Relaxed crystal structures

Gd3WO6Cl3 (P63/m), relaxed in r2SCAN:
{"group": "P6_3/m", "cell": {"a": 9.151, "c": 5.277}, "sites": [["Gd", "6h", 0.4057, 0.0891, 0.25], ["W", "2c", "1/3", "2/3", 0.25], ["O", "12i", 0.1585, 0.5239, 0.0162], ["Cl", "6h", 0.0487, 0.8072, 0.25]]}

WO2Cl2 (Fmm2), relaxed in r2SCAN:
{"group": "Fmm2", "cell": {"a": 14.53, "b": 5.442, "c": 5.476}, "sites": [["W", "4a", 0, 0, 0.04], ["O", "8c", 0, 0.2472, 0.2469], ["Cl", "8d", 0.1556, 0, -0.0331]]}

WO3 (P6mm), relaxed in r2SCAN:
{"group": "P6mm", "cell": {"a": 7.311, "c": 3.936}, "sites": [["W", "3c", 0.5, 0, 0.035], ["O", "3c", 0.5, 0, 0.4784], ["O", "6e", 0.2138, 0.7862, -0.0268]]}

WO3 (P6/mmm), relaxed in r2SCAN:
{"group": "P6/mmm", "cell": {"a": 7.381, "c": 3.797}, "sites": [["W", "3f", 0.5, 0, 0], ["O", "3g", 0.5, 0, 0.5], ["O", "6l", 0.2142, 0.4284, 0]]}

WO3 (P6mm), relaxed in r2SCAN:
{"group": "P6mm", "cell": {"a": 10.039, "c": 3.925}, "sites": [["W", "6e", 0.211, 0.789, 0.06], ["O", "6e", 0.2106, 0.7894, 0.5056], ["O", "6d", 0.2745, 0, -0.0009], ["O", "6e", 0.4188, 0.5812, 0.0038]]}

W4O11Cl2 (P6mm), relaxed in r2SCAN:
{"group": "P6mm", "cell": {"a": 16.573, "c": 3.917}, "sites": [["W", "6e", 0.2596, 0.7404, 0.06], ["W", "6d", 0.3839, 0, 0.0539], ["O", "6e", 0.2581, 0.7419, 0.5063], ["O", "6d", 0.3873, 0, 0.4994], ["O", "6e", 0.3841, 0.6159, 0.005], ["O", "3c", 0.5, 0, -0.0044], ["O", "12f", 0.4379, 0.1301, -0.0033], ["Cl", "6d", 0.2449, 0, -0.011]]}

W4O11Cl2 (P3m1), relaxed in r2SCAN:
{"group": "P3m1", "cell": {"a": 17.342, "c": 3.93}, "sites": [["W", "3d", 0.4035, 0.5965, 0.0611], ["W", "6e", 0.6152, 0.5972, 0.0571], ["W", "3d", 0.7374, 0.2626, 0.06], ["O", "3d", 0.4035, 0.5965, 0.5051], ["O", "6e", 0.6148, 0.5967, 0.5003], ["O", "3d", 0.7378, 0.2622, 0.5047], ["O", "3d", 0.2828, 0.7172, -0.0011], ["O", "6e", 0.5239, 0.626, 0.0001], ["O", "3d", 0.5231, 0.4769, -0.0066], ["O", "6e", 0.6992, 0.559, -0.0021], ["O", "3d", 0.6173, 0.3827, 0.0032], ["Cl", "6e", 0.7224, 0.7434, -0.0192]]}

W3O8Cl2 (P6mm), relaxed in r2SCAN:
{"group": "P6mm", "cell": {"a": 22.999, "c": 3.925}, "sites": [["W", "6e", 0.2801, 0.7199, 0.06], ["W", "12f", 0.4658, 0.0942, 0.054], ["O", "6e", 0.2794, 0.7206, 0.5054], ["O", "12f", 0.4665, 0.0938, 0.4979], ["O", "6e", 0.3703, 0.6297, 0.0038], ["O", "6e", 0.4463, 0.5537, -0.0106], ["O", "6d", 0.4284, 0, -0.0027], ["O", "12f", 0.499, 0.1874, -0.0028], ["Cl", "12f", 0.3604, 0.0804, -0.0188]]}

W3O8Cl2 (P6), relaxed in r2SCAN:
{"group": "P6", "cell": {"a": 23.404, "c": 3.859}, "sites": [["W", "6d", 0.2699, 0.7089, 0.053], ["W", "6d", 0.4635, 0.0847, 0.0485], ["W", "6d", 0.3671, 0.8951, 0.0468], ["O", "6d", 0.2769, 0.7177, 0.5123], ["O", "6d", 0.4671, 0.0905, 0.5041], ["O", "6d", 0.3716, 0.9019, 0.5024], ["O", "6d", 0.3718, 0.6313, 0.0107], ["O", "6d", 0.4469, 0.5541, -0.0096], ["O", "6d", 0.4287, -0.0025, 0.0064], ["O", "6d", 0.4999, 0.1845, 0.0059], ["O", "6d", 0.3104, 0.8086, 0.0073], ["Cl", "6d", 0.3646, 0.0816, -0.0156], ["Cl", "6d", 0.2843, 0.9201, -0.0202]]}

W16O43Cl10 (P2), relaxed in r2SCAN:
{"group": "P2", "cell": {"a": 20.209, "b": 3.859, "c": 20.137, "beta": 109.08}, "sites": [["W", "2e", 0.0378, 0.053, 0.7947], ["W", "2e", 0.2233, 0.0536, 0.798], ["W", "2e", 0.1837, 0.0528, 0.9662], ["W", "2e", 0.9241, 0.0499, 0.9124], ["W", "2e", 0.5806, 0.0482, 0.1256], ["W", "2e", 0.3804, 0.0461, 0.0442], ["W", "2e", 0.0501, 0.0477, 0.4007], ["W", "2e", 0.1361, 0.0462, 0.6013], ["O", "2e", 0.0351, 0.512, 0.8023], ["O", "2e", 0.2167, 0.5126, 0.7893], ["O", "2e", 0.1932, 0.5118, 0.968], ["O", "2e", 0.2267, 0.0117, 0.8877], ["O", "2e", 0.103, 0.0094, 0.8961], ["O", "2e", 0.1172, 0.0107, 0.7741], ["O", "1a", 0, -0.0019, 0], ["O", "2e", 0.9227, 0.5058, 0.9176], ["O", "2e", 0.9721, 0.0069, 0.8521], ["O", "2e", 0.8548, 0.006, 0.9652], ["O", "2e", 0.5868, 0.5036, 0.1273], ["O", "2e", 0.3874, 0.5017, 0.0457], ["O", "2e", 0.6135, -0.0101, 0.0466], ["O", "2e", 0.4895, 0.0057, 0.0772], ["O", "2e", 0.6842, 0.0055, 0.185], ["O", "2e", 0.2873, 0.0061, 0.0215], ["O", "2e", 0.0467, 0.5032, 0.3946], ["O", "2e", 0.1318, 0.5019, 0.5944], ["O", "2e", 0.9517, -0.0103, 0.3861], ["O", "2e", 0.0789, 0.0057, 0.4942], ["O", "2e", 0.0213, 0.0046, 0.2932], ["O", "2e", 0.1899, 0.0071, 0.6913], ["Cl", "2e", 0.8215, -0.0107, 0.8183], ["Cl", "2e", 0.5657, -0.0159, 0.2329], ["Cl", "2e", 0.3959, -0.0208, 0.1617], ["Cl", "2e", 0.1598, -0.0164, 0.3925], ["Cl", "2e", 0.2308, -0.0208, 0.5632]]}

W9O24Cl5 (P2), relaxed in r2SCAN:
{"group": "P2", "cell": {"a": 20.932, "b": 3.875, "c": 22.892, "beta": 115.9}, "sites": [["W", "2e", 0.0328, 0.0533, 0.7624], ["W", "2e", 0.2208, 0.053, 0.7882], ["W", "2e", 0.1795, 0.0548, 0.9301], ["W", "2e", 0.0701, 0.0592, 0.021], ["W", "2e", 0.9002, 0.066, 0.8339], ["W", "2e", 0.5809, 0.0477, 0.1204], ["W", "2e", 0.3785, 0.0467, 0.0237], ["W", "2e", 0.0525, 0.049, 0.4196], ["W", "2e", 0.1368, 0.0471, 0.6055], ["O", "2e", 0.0314, 0.5089, 0.7679], ["O", "2e", 0.2154, 0.5085, 0.7807], ["O", "2e", 0.1877, 0.5105, 0.9328], ["O", "2e", 0.2232, 0.008, 0.8674], ["O", "2e", 0.0964, 0.0108, 0.8594], ["O", "2e", 0.1148, 0.004, 0.7549], ["O", "2e", 0.0705, 0.5138, 0.0168], ["O", "2e", 0.9024, 0.5173, 0.8366], ["O", "2e", 0.9853, 0.011, 0.9273], ["O", "2e", 0.8574, 0.0019, 0.8915], ["O", "2e", 0.96, 0.0011, 0.7961], ["O", "2e", 0.1425, 0.0019, 0.9881], ["O", "2e", 0.5863, 0.5004, 0.1223], ["O", "2e", 0.385, 0.4995, 0.0258], ["O", "2e", 0.6143, -0.0121, 0.0549], ["O", "2e", 0.4883, 0.0024, 0.0666], ["O", "2e", 0.6849, 0.0005, 0.1844], ["O", "2e", 0.2837, 0.0045, 0.9915], ["O", "2e", 0.0496, 0.5017, 0.4146], ["O", "2e", 0.1329, 0.4999, 0.5995], ["O", "2e", 0.9529, -0.0113, 0.395], ["O", "2e", 0.081, 0.0035, 0.5053], ["O", "2e", 0.0247, 0.0029, 0.3229], ["O", "2e", 0.1897, 0.0042, 0.6914], ["Cl", "2e", 0.7969, 0.0047, 0.7437], ["Cl", "2e", 0.5643, -0.0185, 0.2124], ["Cl", "2e", 0.3918, -0.0224, 0.1282], ["Cl", "2e", 0.1648, -0.0173, 0.427], ["Cl", "2e", 0.2347, -0.022, 0.5856]]}

W9O24Cl5 (P2), no spin, relaxed in r2SCAN:
{"group": "P2", "cell": {"a": 21.879, "b": 3.789, "c": 23.225, "beta": 116.87}, "sites": [["W", "2e", 0.0392, 0.0488, 0.7628], ["W", "2e", 0.2228, 0.0215, 0.7851], ["W", "2e", 0.1889, 0.0184, 0.9261], ["W", "2e", 0.0849, 0.0018, 0.0162], ["W", "2e", 0.9235, 0.0533, 0.8483], ["W", "2e", 0.5811, 0.0508, 0.1178], ["W", "2e", 0.3821, 0.0505, 0.0253], ["W", "2e", 0.0484, 0.051, 0.4203], ["W", "2e", 0.1341, -0.0037, 0.6051], ["O", "2e", 0.0355, 0.5269, 0.7724], ["O", "2e", 0.2137, 0.52, 0.7807], ["O", "2e", 0.1979, 0.5194, 0.9369], ["O", "2e", 0.2257, 0.0181, 0.8679], ["O", "2e", 0.105, 0.0206, 0.8625], ["O", "2e", 0.1167, 0.0263, 0.7567], ["O", "2e", 0.0764, 0.5153, 0.01], ["O", "2e", 0.9222, 0.5281, 0.8532], ["O", "2e", 0.9903, 0.0199, 0.9411], ["O", "2e", 0.8648, 0.0187, 0.8983], ["O", "2e", 0.9738, 0.0242, 0.8065], ["O", "2e", 0.15, 0.0174, 0.9894], ["O", "2e", 0.5905, 0.5221, 0.1222], ["O", "2e", 0.3921, 0.5219, 0.0287], ["O", "2e", 0.6134, 0.0118, 0.0537], ["O", "2e", 0.4926, 0.0248, 0.0664], ["O", "2e", 0.6875, 0.0208, 0.1844], ["O", "2e", 0.2922, 0.0248, 0.9953], ["O", "2e", 0.0448, 0.5273, 0.4129], ["O", "2e", 0.1309, 0.5154, 0.6003], ["O", "2e", 0.9516, 0.021, 0.3941], ["O", "2e", 0.0771, 0.0235, 0.505], ["O", "2e", 0.0186, 0.0249, 0.3205], ["O", "2e", 0.1887, 0.0159, 0.6917], ["Cl", "2e", 0.8198, 0.0207, 0.7593], ["Cl", "2e", 0.5724, 0.0056, 0.2124], ["Cl", "2e", 0.4032, 0.0042, 0.1315], ["Cl", "2e", 0.1557, 0.0171, 0.4257], ["Cl", "2e", 0.227, 0.0244, 0.5837]]}

WO3 (P6), relaxed in r2SCAN:
{"group": "P6", "cell": {"a": 20.902, "c": 3.825}, "sites": [["W", "6d", 0.526, 0.941, 0.052], ["W", "6d", 0.302, 0.9117, -0.0419], ["W", "6d", 0.2649, 0.7168, 0.0529], ["O", "6d", 0.5304, 0.9456, 0.5153], ["O", "6d", 0.3153, 0.9065, 0.4883], ["O", "6d", 0.2576, 0.7088, 0.5161], ["O", "6d", 0.4391, 0.9431, 0.0075], ["O", "6d", 0.3687, 0.0131, 0.0042], ["O", "6d", 0.2704, 0.8057, 0.0074], ["O", "6d", 0.5012, 0.8452, 0.0073], ["O", "6d", 0.2206, 0.9093, -0.0302], ["O", "6d", 0.3619, 0.7482, 0.0129]]}

W9O25Cl4 (P2), relaxed in r2SCAN:
{"group": "P2", "cell": {"a": 23.306, "b": 3.848, "c": 20.837, "beta": 116.39}, "sites": [["W", "2e", 0.0715, 0.0519, 0.8024], ["W", "2e", 0.2322, 0.053, 0.8021], ["W", "2e", 0.223, 0.0576, 0.9748], ["W", "2e", 0.9863, 0.0515, 0.9191], ["W", "2e", 0.1711, -0.0523, 0.12], ["W", "2e", 0.5878, 0.0489, 0.1258], ["W", "2e", 0.4039, 0.0488, 0.0499], ["W", "2e", 0.0298, 0.051, 0.3976], ["W", "2e", 0.1309, 0.0488, 0.6018], ["O", "2e", 0.0721, 0.5129, 0.8111], ["O", "2e", 0.2252, 0.5135, 0.7934], ["O", "2e", 0.2313, 0.5175, 0.9766], ["O", "2e", 0.2481, 0.0124, 0.8948], ["O", "2e", 0.1423, 0.0178, 0.9089], ["O", "2e", 0.1387, 0.0071, 0.7824], ["O", "2e", 0.9827, 0.511, 0.9189], ["O", "2e", 0.1611, 0.4829, 0.1023], ["O", "2e", 0.0556, 0.0041, 0.0082], ["O", "2e", 0.1031, 0.0002, 0.1441], ["O", "2e", 0.2104, 0.0048, 0.0545], ["O", "2e", 0.0178, 0.0021, 0.8542], ["O", "2e", 0.235, -0.0386, 0.2007], ["O", "2e", 0.594, 0.5064, 0.1279], ["O", "2e", 0.411, 0.5064, 0.0515], ["O", "2e", 0.6039, -0.0069, 0.0436], ["O", "2e", 0.503, 0.0094, 0.0802], ["O", "2e", 0.6864, 0.0069, 0.1828], ["O", "2e", 0.3213, 0.0128, 0.029], ["O", "2e", 0.0259, 0.5083, 0.3911], ["O", "2e", 0.1263, 0.5061, 0.5946], ["O", "2e", 0.9433, -0.0061, 0.3847], ["O", "2e", 0.0674, 0.0103, 0.4928], ["O", "2e", 0.9894, 0.0103, 0.2877], ["O", "2e", 0.1886, 0.0099, 0.6936], ["Cl", "2e", 0.5935, -0.0135, 0.2379], ["Cl", "2e", 0.4361, -0.0166, 0.1706], ["Cl", "2e", 0.1229, -0.012, 0.387], ["Cl", "2e", 0.2078, -0.0165, 0.562]]}

W9O25Cl4 (P-1), relaxed in r2SCAN:
{"group": "P-1", "cell": {"a": 23.272, "b": 3.854, "c": 20.793, "alpha": 90.12, "beta": 116.36, "gamma": 89.92}, "sites": [["W", "2i", 0.0718, 0.0526, 0.8027], ["W", "2i", 0.2323, 0.0514, 0.8018], ["W", "2i", 0.2234, 0.0556, 0.975], ["W", "2i", 0.9863, 0.0585, 0.9194], ["W", "2i", 0.1712, 0.0543, 0.1207], ["W", "2i", 0.5879, -0.0476, 0.1262], ["W", "2i", 0.4043, 0.0485, 0.0502], ["W", "2i", 0.0297, -0.052, 0.3973], ["W", "2i", 0.1309, 0.0464, 0.6013], ["O", "2i", 0.0723, 0.5123, 0.8111], ["O", "2i", 0.2255, 0.5106, 0.7934], ["O", "2i", 0.2313, 0.5149, 0.9768], ["O", "2i", 0.2483, 0.0105, 0.8947], ["O", "2i", 0.1425, 0.0155, 0.9089], ["O", "2i", 0.139, 0.0057, 0.7823], ["O", "2i", 0.9831, 0.5148, 0.9193], ["O", "2i", 0.1614, 0.5193, 0.1034], ["O", "2i", 0.0558, 0.0033, 0.0087], ["O", "2i", 0.1028, -0.0002, 0.1444], ["O", "2i", 0.2105, 0.0072, 0.0549], ["O", "2i", 0.018, 0.0042, 0.8545], ["O", "2i", 0.235, 0.0399, 0.2017], ["O", "2i", 0.5938, 0.4961, 0.128], ["O", "2i", 0.4111, 0.5046, 0.0516], ["O", "2i", 0.6037, 0.0083, 0.0436], ["O", "2i", 0.5029, -0.0034, 0.0805], ["O", "2i", 0.6861, -0.0034, 0.183], ["O", "2i", 0.3214, 0.0101, 0.0291], ["O", "2i", 0.026, 0.4921, 0.3911], ["O", "2i", 0.1263, 0.5023, 0.5943], ["O", "2i", 0.9433, 0.0074, 0.3849], ["O", "2i", 0.0677, -0.0066, 0.4927], ["O", "2i", 0.9893, -0.009, 0.2876], ["O", "2i", 0.1887, 0.0058, 0.6934], ["Cl", "2i", 0.5934, 0.0165, 0.2384], ["Cl", "2i", 0.4359, -0.0147, 0.171], ["Cl", "2i", 0.1229, 0.0105, 0.3865], ["Cl", "2i", 0.2081, -0.0185, 0.5617]]}

WO3 (P6mm), relaxed in HSE06:
{"group": "P6mm", "cell": {"a": 10.006, "c": 3.934}, "sites": [["W", "6e", 0.211, 0.789, 0.06], ["O", "6e", 0.2104, 0.7896, 0.5006], ["O", "6d", 0.2752, 0, -0.004], ["O", "6e", 0.4185, 0.5815, 0.0016]]}

W9O25Cl4 (Amm2), relaxed in r2SCAN:
{"group": "Amm2", "cell": {"a": 40.573, "b": 5.461, "c": 5.496}, "sites": [["W", "2a", 0, 0, 0.04], ["W", "4c", 0.0916, 0, -0.0851], ["W", "4c", 0.1831, 0, 0.0451], ["W", "4c", 0.454, 0, 0.5299], ["W", "4c", 0.3624, 0, 0.401], ["O", "4d", 0, 0.2478, 0.2467], ["O", "8f", 0.0917, 0.2522, 0.2081], ["O", "8f", 0.1829, 0.247, 0.2512], ["O", "8f", 0.454, 0.2521, 0.2371], ["O", "8f", 0.3626, 0.247, 0.1949], ["O", "4c", 0.0458, 0, -0.0228], ["O", "4c", 0.1375, 0, -0.0231], ["O", "2b", 0.5, 0, 0.4737], ["O", "4c", 0.4081, 0, 0.4691], ["Cl", "4c", 0.2388, 0, -0.0266], ["Cl", "4c", 0.3067, 0, 0.4726]]}

W9O25Cl4 (Pc), relaxed in r2SCAN:
{"group": "Pc", "cell": {"a": 40.362, "b": 5.409, "c": 5.481, "beta": 90.36}, "sites": [["W", "2a", 0, 0.2528, 0.56], ["O", "2a", 0, 0.485, 0.2503], ["O", "2a", 0, -0.0194, 0.2831], ["Cl", "2a", 0.056, 0.2466, 0.4905], ["Cl", "2a", 0.944, 0.2467, 0.4853], ["Cl", "2a", 0.1246, 0.2821, -0.0037], ["Cl", "2a", 0.8753, 0.2822, -0.0181], ["W", "2a", 0.1805, 0.2452, 0.0654], ["W", "2a", 0.272, 0.2468, -0.0665], ["W", "2a", 0.3633, 0.2465, 0.0578], ["W", "2a", 0.4544, 0.2469, -0.0737], ["W", "2a", 0.5455, 0.2469, 0.052], ["W", "2a", 0.6366, 0.2465, -0.0796], ["W", "2a", 0.7279, 0.2468, 0.0448], ["W", "2a", 0.8194, 0.2452, -0.0871], ["O", "2a", 0.1834, 0.4757, 0.2918], ["O", "2a", 0.178, 0.98, 0.251], ["O", "2a", 0.2681, 0.5278, 0.2026], ["O", "2a", 0.276, 0.022, 0.2514], ["O", "2a", 0.3681, 0.4778, 0.2828], ["O", "2a", 0.3586, 0.983, 0.2454], ["O", "2a", 0.4494, 0.5226, 0.2012], ["O", "2a", 0.4595, 0.0167, 0.2392], ["O", "2a", 0.5505, 0.4774, 0.2771], ["O", "2a", 0.5405, 0.9833, 0.2391], ["O", "2a", 0.6319, 0.5222, 0.1955], ["O", "2a", 0.6413, 0.017, 0.2329], ["O", "2a", 0.7319, 0.4722, 0.2757], ["O", "2a", 0.7239, 0.978, 0.2269], ["O", "2a", 0.8165, 0.5242, 0.1865], ["O", "2a", 0.822, 0.02, 0.2273], ["O", "2a", 0.2263, 0.2159, -0.0015], ["O", "2a", 0.3177, 0.2973, -0.0045], ["O", "2a", 0.4089, 0.2003, -0.0075], ["O", "2a", 0.5, 0.3038, -0.0108], ["O", "2a", 0.591, 0.2003, -0.0142], ["O", "2a", 0.6822, 0.2973, -0.0172], ["O", "2a", 0.7737, 0.2158, -0.0202]]}
